Relaxed structures from a DFT study of Ga on P's site at the perfect screw dislocation in InP (F-43m)

They can include metastable forms and reference structures, such as a clean host or a free molecule. Learned potentials proposed many of the starting structures, and made any amorphous part.

The defect in the dipole's cell (GaIn288P287), relaxed in r2SCAN:
576
Lattice="22.1075 -20.4519 2.0873 21.4886 20.4519 -2.0897 0 0 16.707" pbc="T T T"
In 31.322 10.651 -1.025
P 14.405 9.706 -0.794
P 28.897 9.856 -0.795
In 14.395 7.154 -0.701
P 26.49 6.446 -0.604
P 21.65 9.806 -0.572
In 16.806 10.59 -0.637
In 24.057 10.682 -0.616
P 16.807 13.145 -0.609
In 26.461 14.115 -0.645
P 19.253 6.373 -0.542
In 21.656 7.251 -0.524
P 24.053 13.239 -0.546
In 19.207 14.025 -0.514
In 19.278 3.822 -0.38
P 19.188 16.577 -0.357
In 21.583 17.464 -0.333
In 17.099 0.4 -0.043
In 42.369 0.417 0.02
In 24.169 0.456 -0.043
P 21.501 20.009 -0.034
In 6.025 0.499 0.104
P 26.77 -3.786 0.423
In 14.7 -3.076 0.413
P 5.918 3.037 0.415
In 29.192 -2.905 0.48
In 37.428 3.781 0.451
P 12.348 -4.046 0.738
P 35.039 2.889 0.657
In 8.327 3.846 0.679
In 12.287 -6.562 0.818
P 8.331 6.411 0.785
P 31.633 -7.226 0.862
In 32.558 7.233 0.912
P 10.755 9.768 1.021
P 32.549 9.795 1.027
In 10.749 7.204 1.134
P 9.838 -7.244 1.182
In 34.042 -6.401 1.24
P 34.003 -3.829 1.332
In 30.05 3.957 1.326
P 30.116 6.496 1.265
In 13.183 10.566 1.257
In 27.688 10.716 1.319
P 13.232 2.884 1.38
P 15.622 6.326 1.421
P 27.695 13.275 1.409
P 11.153 -0.615 1.52
In 18.027 7.199 1.53
In 25.272 7.291 1.49
P 18.024 9.755 1.464
P 25.278 9.847 1.462
In 20.429 10.632 1.518
In 15.587 14.001 1.463
P 4.947 -3.78 1.636
In 36.416 -3.011 1.628
In 7.344 -2.874 1.56
P 27.682 3.068 1.65
In 15.629 3.77 1.585
P 22.87 6.41 1.574
P 20.423 13.187 1.569
In 22.826 14.066 1.561
P 20.49 2.964 1.739
In 22.884 3.856 1.729
P 22.797 16.618 1.734
P 36.246 -0.454 1.952
In 13.461 0.378 2.005
In 27.685 0.538 2.021
P 18.195 -0.473 2.113
P 25.341 -0.409 2.099
In 20.581 0.42 2.064
In 38.683 0.385 2.078
In 2.387 0.459 2.076
P 7.244 -0.354 2.167
P 20.809 -17.486 2.401
In 23.208 -16.599 2.41
P 23.11 -3.832 2.4
In 18.283 -3.021 2.388
P 15.884 -3.896 2.527
In 25.513 -2.952 2.457
P 38.658 2.928 2.501
In 4.719 3.878 2.52
P 23.184 -14.043 2.564
In 18.343 -13.245 2.603
In 25.591 -13.175 2.644
In 20.743 -9.818 2.615
P 20.732 -7.261 2.561
In 23.139 -6.388 2.572
P 15.935 -14.107 2.708
P 18.335 -10.687 2.668
P 25.592 -10.613 2.673
P 28.005 -7.177 2.727
In 15.894 -6.45 2.666
P 30.445 -3.745 2.724
In 11.039 -3.019 2.697
In 28 -9.74 2.815
P 9.555 3.122 2.839
In 33.857 3.801 2.81
In 13.487 -9.855 2.884
P 13.489 -7.301 2.921
In 30.43 -6.336 2.904
P 33.776 6.36 2.958
In 9.489 0.587 3.088
In 31.331 10.677 3.153
P 35.3 -7.336 3.305
In 8.628 -6.326 3.314
P 11.987 6.338 3.273
P 31.372 3.135 3.36
In 11.99 3.768 3.394
In 28.888 7.325 3.372
P 14.394 9.738 3.386
P 28.902 9.876 3.389
P 8.665 -3.754 3.513
In 32.841 -3.103 3.509
In 14.4 7.18 3.478
In 16.803 10.6 3.537
In 26.458 14.105 3.528
P 19.243 6.353 3.637
P 26.484 6.463 3.583
P 21.646 9.795 3.606
In 24.051 10.674 3.563
P 16.8 13.158 3.561
P 24.051 13.23 3.63
P 37.685 -3.893 3.678
P 16.854 2.91 3.721
In 26.472 3.915 3.74
In 21.646 7.239 3.656
In 19.205 14.032 3.661
In 40.083 -3.015 3.827
In 3.707 -2.947 3.77
P 24.091 3.009 3.84
In 19.258 3.797 3.802
P 19.181 16.586 3.819
In 21.579 17.473 3.847
P 40.006 -0.465 4.096
In 16.894 0.376 4.141
In 31.08 0.782 4.107
P 21.482 20.019 4.147
P 3.544 -0.413 4.152
P 21.785 -0.447 4.168
P 28.897 -0.404 4.158
In 35.298 0.405 4.207
In 42.396 0.42 4.154
In 5.913 0.458 4.241
In 24.149 0.464 4.153
P 14.456 -0.492 4.251
P 24.427 -17.449 4.479
In 19.577 -16.649 4.513
P 19.496 -3.877 4.485
In 21.892 -2.993 4.467
In 19.519 -6.431 4.647
P 26.736 -3.789 4.604
In 14.635 -3.036 4.589
P 5.946 3.019 4.593
In 37.444 3.78 4.642
P 19.556 -14.089 4.676
P 26.804 -14.019 4.738
In 21.963 -13.212 4.658
P 21.957 -10.653 4.706
In 24.368 -9.782 4.749
P 17.115 -7.302 4.739
P 24.359 -7.222 4.681
In 29.154 -2.957 4.734
In 14.717 -13.277 4.832
In 17.121 -9.858 4.77
In 26.769 -6.354 4.785
P 33.007 -0.665 4.811
P 35.035 2.899 4.848
In 29.212 -13.171 4.926
P 14.713 -10.723 4.928
P 29.212 -10.615 4.921
P 12.194 -3.777 4.887
In 8.328 3.962 4.9
P 31.641 -7.253 5.039
In 12.231 -6.369 4.987
P 8.318 6.494 4.975
In 32.555 7.23 5.094
In 31.636 -9.815 5.154
P 10.756 9.782 5.2
P 32.544 9.79 5.2
In 10.757 7.22 5.308
P 9.832 -7.21 5.364
In 34.095 -6.581 5.396
P 30.119 6.465 5.428
P 34.158 -4.054 5.488
In 30.08 3.928 5.543
In 13.182 10.572 5.462
In 27.674 10.715 5.498
P 13.214 2.82 5.591
P 15.614 6.299 5.592
P 18.021 9.75 5.634
P 25.268 9.845 5.644
P 27.675 13.267 5.593
In 7.367 -2.92 5.711
In 18.018 7.19 5.705
In 25.264 7.291 5.679
In 20.426 10.632 5.692
P 20.425 13.189 5.741
In 15.595 13.98 5.655
In 22.83 14.072 5.735
P 4.954 -3.795 5.807
In 36.519 -3.078 5.797
P 27.695 3.036 5.817
In 15.615 3.738 5.772
P 22.864 6.409 5.755
P 20.488 2.963 5.918
In 22.882 3.857 5.917
P 22.81 16.627 5.904
In 9.465 0.549 6.038
P 18.19 -0.485 6.214
P 36.574 -0.535 6.169
In 20.569 0.416 6.212
In 27.696 0.498 6.225
P 7.125 -0.415 6.295
P 25.335 -0.414 6.268
In 38.912 0.398 6.255
In 2.382 0.459 6.285
In 13.354 0.34 6.437
In 18.266 -3.028 6.547
P 20.808 -17.488 6.573
In 23.207 -16.605 6.581
P 23.103 -3.836 6.587
P 23.185 -14.05 6.738
P 20.729 -7.264 6.745
P 15.871 -3.912 6.659
In 25.503 -2.954 6.656
P 38.688 2.924 6.677
In 4.716 3.876 6.671
In 18.338 -13.249 6.783
In 25.591 -13.179 6.822
P 25.584 -10.622 6.849
In 20.74 -9.822 6.796
In 15.889 -6.465 6.825
In 23.136 -6.392 6.755
P 15.927 -14.114 6.901
P 18.33 -10.691 6.852
P 27.99 -7.213 6.9
P 30.423 -3.826 6.893
In 13.481 -9.861 7.021
In 27.998 -9.773 6.99
P 13.475 -7.305 7.017
P 9.543 2.982 6.968
In 33.741 3.773 7.03
In 30.413 -6.391 7.084
In 11.043 -3.129 7.129
P 32.983 -0.661 7.053
P 33.765 6.342 7.134
In 31.319 10.651 7.332
P 11.971 6.33 7.445
P 35.294 -7.328 7.542
In 8.605 -6.347 7.507
In 32.864 -3.186 7.475
P 31.329 2.966 7.539
In 11.94 3.767 7.545
In 28.881 7.31 7.537
P 11.151 -0.614 7.612
In 14.396 7.148 7.65
P 14.407 9.699 7.554
P 28.892 9.858 7.554
P 8.614 -3.791 7.728
In 16.808 10.583 7.715
In 24.051 10.688 7.743
P 16.811 13.138 7.745
In 26.456 14.122 7.71
P 19.248 6.373 7.815
P 26.484 6.435 7.754
In 21.65 7.253 7.836
P 21.645 9.808 7.785
P 24.049 13.244 7.812
In 19.211 14.021 7.839
P 37.695 -3.919 7.898
In 3.721 -2.931 7.939
P 16.884 2.925 7.905
In 26.499 3.881 7.926
In 40.088 -3.029 8.02
P 24.099 3.002 8.018
In 19.275 3.822 7.979
P 19.194 16.573 8.002
In 21.589 17.463 8.022
In 35.199 0.338 8.161
P 40.031 -0.484 8.34
P 3.629 -0.394 8.331
P 21.753 -0.44 8.346
P 28.894 -0.437 8.296
In 17.098 0.4 8.315
In 24.139 0.455 8.332
P 21.51 20.008 8.32
P 14.768 -0.538 8.403
In 42.404 0.42 8.361
In 6.028 0.499 8.456
In 31.235 0.544 8.539
In 21.871 -2.988 8.642
P 24.422 -17.446 8.656
In 19.596 -16.636 8.693
P 19.472 -3.871 8.659
In 21.969 -13.212 8.833
In 19.504 -6.427 8.823
P 26.742 -3.813 8.778
In 14.699 -3.078 8.768
P 5.919 3.036 8.768
In 37.413 3.744 8.805
P 19.562 -14.084 8.852
P 26.807 -14.02 8.916
P 21.959 -10.656 8.882
In 17.104 -9.855 8.949
In 24.367 -9.788 8.927
P 17.096 -7.295 8.918
P 24.358 -7.231 8.858
In 29.156 -2.948 8.895
In 14.697 -13.264 9.016
In 26.769 -6.368 8.962
P 35.007 2.824 8.987
In 8.327 3.843 9.032
In 29.209 -13.153 9.137
P 14.686 -10.699 9.104
P 29.215 -10.6 9.112
P 12.347 -4.047 9.092
P 8.33 6.408 9.138
P 31.641 -7.239 9.224
In 12.285 -6.564 9.173
In 31.645 -9.804 9.341
In 32.554 7.232 9.272
P 10.753 9.76 9.377
P 32.55 9.793 9.38
P 9.836 -7.244 9.536
In 10.748 7.199 9.488
In 34.055 -6.43 9.583
In 30.132 3.945 9.648
P 30.117 6.484 9.588
In 13.182 10.553 9.604
P 34.047 -3.855 9.663
P 13.23 2.884 9.735
In 27.682 10.723 9.667
P 15.618 6.327 9.777
In 25.271 7.29 9.845
P 18.019 9.757 9.823
P 25.275 9.847 9.815
P 27.693 13.28 9.761
In 15.585 13.989 9.818
In 7.342 -2.872 9.915
P 11.151 -0.615 9.874
In 15.627 3.771 9.941
P 22.868 6.41 9.929
In 18.023 7.201 9.887
In 20.424 10.635 9.876
P 20.417 13.19 9.929
In 22.82 14.069 9.92
P 4.943 -3.775 9.993
In 36.471 -3.05 9.974
P 27.747 3.007 9.986
P 20.49 2.964 10.097
In 22.886 3.855 10.09
P 22.791 16.62 10.096
P 36.35 -0.503 10.291
P 25.35 -0.419 10.439
In 13.46 0.378 10.36
In 20.578 0.42 10.431
In 27.734 0.443 10.382
In 38.759 0.382 10.415
In 2.394 0.457 10.43
P 18.193 -0.473 10.473
P 7.24 -0.353 10.523
In 18.281 -3.022 10.745
P 20.814 -17.486 10.755
In 23.212 -16.598 10.764
P 23.099 -3.841 10.751
In 25.501 -2.959 10.818
P 23.183 -14.044 10.917
P 20.725 -7.27 10.914
In 23.131 -6.396 10.925
P 15.883 -3.898 10.882
P 38.658 2.919 10.854
In 4.719 3.875 10.874
In 18.329 -13.264 10.958
In 25.59 -13.178 10.998
P 18.325 -10.703 11.021
P 25.589 -10.618 11.027
In 20.734 -9.829 10.968
In 15.893 -6.452 11.02
P 15.918 -14.141 11.064
P 28.006 -7.188 11.08
P 30.477 -3.768 11.061
In 11.038 -3.017 11.051
In 13.487 -9.858 11.239
In 27.998 -9.746 11.172
P 9.554 3.121 11.193
In 33.798 3.776 11.195
P 13.488 -7.304 11.275
In 30.429 -6.339 11.265
P 33.787 6.347 11.302
In 9.487 0.587 11.443
In 31.331 0.586 11.418
In 31.331 10.68 11.503
P 35.301 -7.354 11.65
P 11.985 6.338 11.629
In 8.626 -6.324 11.668
P 31.356 3.124 11.715
In 11.988 3.769 11.749
In 28.889 7.328 11.698
P 14.388 9.743 11.744
P 28.902 9.879 11.727
In 32.899 -3.064 11.813
In 14.396 7.185 11.834
P 8.664 -3.752 11.867
P 26.494 6.442 11.92
In 16.797 10.604 11.896
In 24.051 10.675 11.916
P 16.789 13.161 11.927
In 26.457 14.103 11.884
P 37.686 -3.912 12.049
In 26.514 3.885 12.049
P 19.242 6.356 11.992
In 21.646 7.24 12.011
P 21.645 9.796 11.961
P 24.05 13.23 11.985
In 19.193 14.036 12.021
In 3.702 -2.946 12.129
P 16.853 2.913 12.077
In 40.077 -3.021 12.184
P 24.115 3.007 12.186
In 19.257 3.8 12.156
P 19.164 16.59 12.186
In 21.563 17.473 12.209
P 40.02 -0.473 12.457
P 3.538 -0.413 12.513
P 21.806 -0.445 12.523
P 29.088 -0.345 12.465
In 16.893 0.378 12.498
In 35.336 0.354 12.526
In 42.402 0.417 12.51
In 24.179 0.461 12.5
P 21.467 20.019 12.515
P 14.456 -0.49 12.606
In 5.909 0.457 12.599
P 33.05 -0.675 12.747
P 24.428 -17.451 12.833
P 19.5 -3.876 12.84
In 21.897 -2.992 12.821
In 19.575 -16.65 12.866
P 26.761 -3.782 12.94
In 14.635 -3.034 12.943
P 5.944 3.018 12.948
P 19.554 -14.091 13.03
In 21.961 -13.213 13.011
P 24.361 -7.22 13.031
In 19.522 -6.43 13.001
In 29.178 -2.892 13.034
In 37.436 3.774 13.004
P 26.802 -14.023 13.092
P 21.955 -10.653 13.058
In 17.122 -9.859 13.124
In 24.366 -9.781 13.1
P 17.118 -7.303 13.092
In 26.772 -6.345 13.132
In 14.717 -13.281 13.19
P 12.195 -3.775 13.24
P 35.044 2.872 13.19
In 29.21 -13.177 13.28
P 14.716 -10.726 13.281
P 29.207 -10.624 13.276
In 12.232 -6.367 13.34
In 8.326 3.961 13.255
P 8.317 6.493 13.33
P 31.637 -7.264 13.394
In 32.558 7.236 13.433
In 31.629 -9.818 13.508
P 32.55 9.798 13.548
P 10.753 9.784 13.556
P 9.833 -7.207 13.715
In 34.094 -6.586 13.741
In 10.755 7.224 13.664
P 34.135 -4.093 13.827
In 30.094 3.97 13.812
P 30.114 6.507 13.759
In 13.176 10.583 13.823
In 27.681 10.705 13.848
P 13.213 2.822 13.946
P 15.612 6.305 13.948
P 27.678 13.259 13.944
In 25.276 7.282 14.015
P 18.019 9.752 13.99
P 25.273 9.838 13.991
In 20.425 10.634 14.046
In 15.575 13.999 14.018
In 36.469 -3.071 14.147
In 7.366 -2.92 14.066
In 15.613 3.742 14.126
P 22.872 6.407 14.103
In 18.017 7.193 14.06
P 20.423 13.191 14.095
In 22.828 14.072 14.089
P 4.954 -3.796 14.163
P 27.721 3.046 14.155
P 20.495 2.963 14.266
In 22.891 3.853 14.254
P 22.807 16.626 14.258
In 9.463 0.55 14.394
In 27.769 0.494 14.492
P 18.2 -0.482 14.566
P 36.546 -0.546 14.556
P 25.396 -0.408 14.609
In 20.581 0.417 14.562
In 38.871 0.372 14.608
In 2.37 0.456 14.646
P 7.123 -0.415 14.65
In 13.353 0.341 14.791
P 20.805 -17.49 14.926
In 23.202 -16.608 14.934
P 23.123 -3.828 14.937
In 18.271 -3.025 14.901
P 15.875 -3.908 15.013
In 25.531 -2.953 14.992
P 38.685 2.915 15.034
In 4.713 3.875 15.025
P 23.181 -14.053 15.091
In 18.341 -13.248 15.139
In 20.743 -9.818 15.149
P 20.737 -7.259 15.099
In 23.145 -6.386 15.106
Ga 32.965 -0.657 15.128
In 25.586 -13.184 15.175
P 18.335 -10.688 15.206
P 25.574 -10.63 15.201
P 27.97 -7.23 15.248
In 15.894 -6.461 15.178
P 30.403 -3.849 15.2
P 15.933 -14.115 15.255
In 27.986 -9.782 15.341
P 9.543 2.983 15.322
In 13.485 -9.854 15.371
P 13.48 -7.298 15.369
In 30.385 -6.387 15.422
In 33.799 3.799 15.375
In 11.043 -3.128 15.482
P 33.777 6.37 15.478
In 32.839 -3.106 15.798
In 31.002 0.729 15.81
P 11.971 6.333 15.799
P 35.28 -7.321 15.908
In 8.606 -6.348 15.859
P 31.306 3.227 15.911
In 11.94 3.769 15.899
In 28.895 7.306 15.892
P 11.15 -0.614 15.966
P 8.615 -3.792 16.08
In 26.488 3.895 16.232
P 37.655 -3.902 16.264
In 3.719 -2.933 16.294
P 16.886 2.926 16.255
In 40.049 -3.023 16.382
P 24.1 3.002 16.363
In 34.972 0.359 16.523
P 39.989 -0.478 16.716
P 3.626 -0.396 16.687
P 21.777 -0.435 16.693
P 28.913 -0.359 16.727
P 14.769 -0.537 16.754
P 24.418 -17.447 17.011
In 19.585 -16.639 17.046
P 19.484 -3.864 17.012
In 21.886 -2.983 16.991
P 19.566 -14.083 17.207
In 21.97 -13.209 17.186
P 21.964 -10.651 17.236
P 24.367 -7.219 17.212
In 19.513 -6.42 17.176
P 26.805 -14.02 17.27
In 17.113 -9.844 17.302
In 24.372 -9.779 17.28
P 17.103 -7.285 17.271
In 26.779 -6.348 17.307
In 14.708 -13.243 17.366
In 29.208 -13.151 17.491
P 14.694 -10.68 17.456
P 29.214 -10.597 17.464
In 31.641 -9.792 17.693
